Relaxed point defects in Fe3Pt (Pm-3m)

Each is one defect in a periodic cell, named by the atoms that it adds and removes. Nearby atoms may have rearranged, and its site needn't be the most stable one. Unless it was free, the lattice is the bulk crystal's, which may come from another functional.

One interstitial H atom (Fe27HPt9, net moment 83.8 μB), relaxed in r2SCAN with the lattice free:
37
Lattice="11.0688 -3.441 7.2549 3.441 -7.2549 11.0688 10.8824 -10.8824 10.8824" pbc="T T T"
Pt 3.627 -3.618 3.628
Fe 5.55 -1.731 3.644
Fe 5.469 -3.57 5.482
Pt 7.249 -7.248 7.258
Fe 5.408 -5.406 7.345
Fe 9.085 -7.176 9.087
Fe 10.993 -5.266 9.089
Fe 5.361 -7.265 9.181
Pt 10.879 -10.879 10.88
Fe 9.039 -9.034 10.922
Pt 10.919 -7.102 10.923
Pt 7.198 -7.192 11.009
Fe 12.737 -10.847 12.741
Fe 14.664 -8.921 12.74
Fe 8.978 -10.87 12.785
Fe 10.851 -8.961 12.782
H 12.758 -8.941 12.761
Fe 7.156 -9.032 12.854
Fe 12.665 -12.661 14.575
Pt 10.819 -10.822 14.64
Pt 14.596 -10.779 14.599
Fe 12.738 -8.92 14.668
Fe 12.592 -14.475 16.409
Fe 14.523 -12.615 16.434
Fe 18.269 -12.544 16.355
Fe 10.732 -12.663 16.482
Fe 12.664 -10.78 16.48
Pt 18.199 -14.382 18.202
Pt 14.45 -14.444 18.27
Fe 12.596 -12.602 18.318
Fe 16.361 -12.534 18.273
Fe 18.128 -16.22 20.05
Fe 14.385 -16.289 20.109
Fe 16.292 -14.356 20.111
Fe 16.219 -16.217 21.923
Fe 19.966 -16.151 21.879
Fe 19.919 -18.009 23.737

One Fe vacancy (Fe47Pt16, net moment 146.6 μB), relaxed in r2SCAN:
63
Lattice="-7.4917 -7.4917 0 0 7.4917 7.4917 -7.4917 0 -7.4917" pbc="T T T"
Fe -9.377 -1.895 -7.441
Fe -11.349 -5.619 -5.619
Fe -9.268 0.04 -5.619
Fe -5.715 0.04 -5.619
Pt -11.283 -3.761 -3.761
Fe -9.377 -1.895 -3.796
Pt -11.192 0.015 -3.761
Pt -3.791 0.015 -3.761
Fe -9.268 1.873 -3.786
Fe -5.715 1.873 -3.786
Pt -7.492 -0.012 -3.734
Fe -9.377 -7.441 -1.895
Fe -9.377 -3.796 -1.895
Fe -11.237 -1.873 -1.873
Fe -7.492 -1.873 -1.873
Fe -3.746 -1.873 -1.873
Fe -9.377 0.05 -1.851
Fe -5.606 0.05 -1.851
Fe -3.746 1.873 -1.873
Fe -9.377 3.695 -1.851
Fe -5.606 3.695 -1.851
Fe -7.492 1.873 -1.838
Fe -9.268 -5.619 0.04
Fe -5.715 -5.619 0.04
Pt -11.192 -3.761 0.015
Pt -3.791 -3.761 0.015
Pt -7.492 -3.734 -0.012
Pt -11.283 0.015 0.015
Pt -7.492 0.009 0.009
Pt -3.701 0.015 0.015
Pt -7.492 3.737 0.009
Fe -9.377 -1.851 0.05
Fe -5.606 -1.851 0.05
Fe -9.391 1.873 0.07
Fe -5.593 1.873 0.07
Fe -5.606 5.597 0.05
Fe -9.268 -3.786 1.873
Fe -5.715 -3.786 1.873
Fe -3.746 -1.873 1.873
Fe -7.492 -1.838 1.873
Fe -9.391 0.07 1.873
Fe -5.593 0.07 1.873
Fe -7.492 1.873 1.873
Fe -3.634 1.873 1.873
Fe -9.391 3.676 1.873
Fe -5.593 3.676 1.873
Fe -7.492 5.584 1.873
Fe -3.746 5.619 1.873
Fe -9.377 -1.851 3.695
Fe -5.606 -1.851 3.695
Pt -7.492 0.009 3.737
Fe -9.391 1.873 3.676
Fe -5.593 1.873 3.676
Pt -7.492 3.737 3.737
Pt -3.701 3.731 3.731
Fe -5.606 5.597 3.695
Pt 0 3.758 3.758
Fe -5.606 0.05 5.597
Fe -7.492 1.873 5.584
Fe -3.746 1.873 5.619
Fe -5.606 3.695 5.597
Fe 0 5.619 5.619
Pt 0 7.48 7.48

One Pt vacancy (Fe48Pt15, net moment 148.6 μB), relaxed in r2SCAN:
63
Lattice="-7.4917 -7.4917 0 0 7.4917 7.4917 -7.4917 0 -7.4917" pbc="T T T"
Fe -7.492 -1.833 -5.658
Fe -5.658 0 -5.658
Fe -11.244 -5.62 -5.62
Fe -13.111 -3.753 -5.62
Fe -9.363 -3.739 -5.62
Fe -11.231 -1.872 -5.62
Fe -13.111 -5.62 -3.753
Fe -9.363 -1.872 -3.753
Pt -7.492 0 -3.781
Fe -9.363 -5.62 -3.739
Pt -11.237 -3.746 -3.746
Pt -7.492 -3.746 -3.746
Fe -13.111 -1.872 -3.739
Pt -3.746 0 -3.746
Fe -11.231 -5.62 -1.872
Fe -9.363 -3.753 -1.872
Fe -13.111 -3.739 -1.872
Fe -11.244 -1.872 -1.872
Fe -7.492 -1.873 -1.873
Fe -9.364 0 -1.873
Fe -5.619 0 -1.873
Fe -7.492 1.873 -1.873
Fe -7.492 -5.658 -1.833
Fe -1.833 0 -1.833
Fe -5.658 -5.658 0
Pt -7.492 -3.781 0
Pt -3.746 -3.746 0
Fe -9.364 -1.873 0
Fe -5.619 -1.873 0
Fe -1.833 -1.833 0
Pt -11.273 0 0
Pt -7.492 0 0
Pt -3.71 0 0
Fe -1.833 1.833 0
Fe -9.364 1.873 0
Fe -5.619 1.873 0
Pt -3.746 3.746 0
Pt -7.492 3.781 0
Fe -5.658 5.658 0
Fe -1.833 0 1.833
Fe 0 1.833 1.833
Fe -7.492 -1.873 1.873
Fe -9.364 0 1.873
Fe -5.619 0 1.873
Fe -7.492 1.873 1.873
Fe -3.739 1.872 1.872
Fe -1.872 3.739 1.872
Fe -5.62 3.753 1.872
Fe -3.753 5.62 1.872
Pt -3.746 0 3.746
Fe -1.872 1.872 3.739
Pt -3.746 3.746 3.746
Pt 0 3.746 3.746
Fe -5.62 5.62 3.739
Pt -7.492 0 3.781
Fe -5.62 1.872 3.753
Fe -1.872 5.62 3.753
Fe -3.753 1.872 5.62
Fe -5.62 3.739 5.62
Fe -1.872 3.753 5.62
Fe -3.739 5.62 5.62
Fe -5.658 0 5.658
Fe 0 5.658 5.658
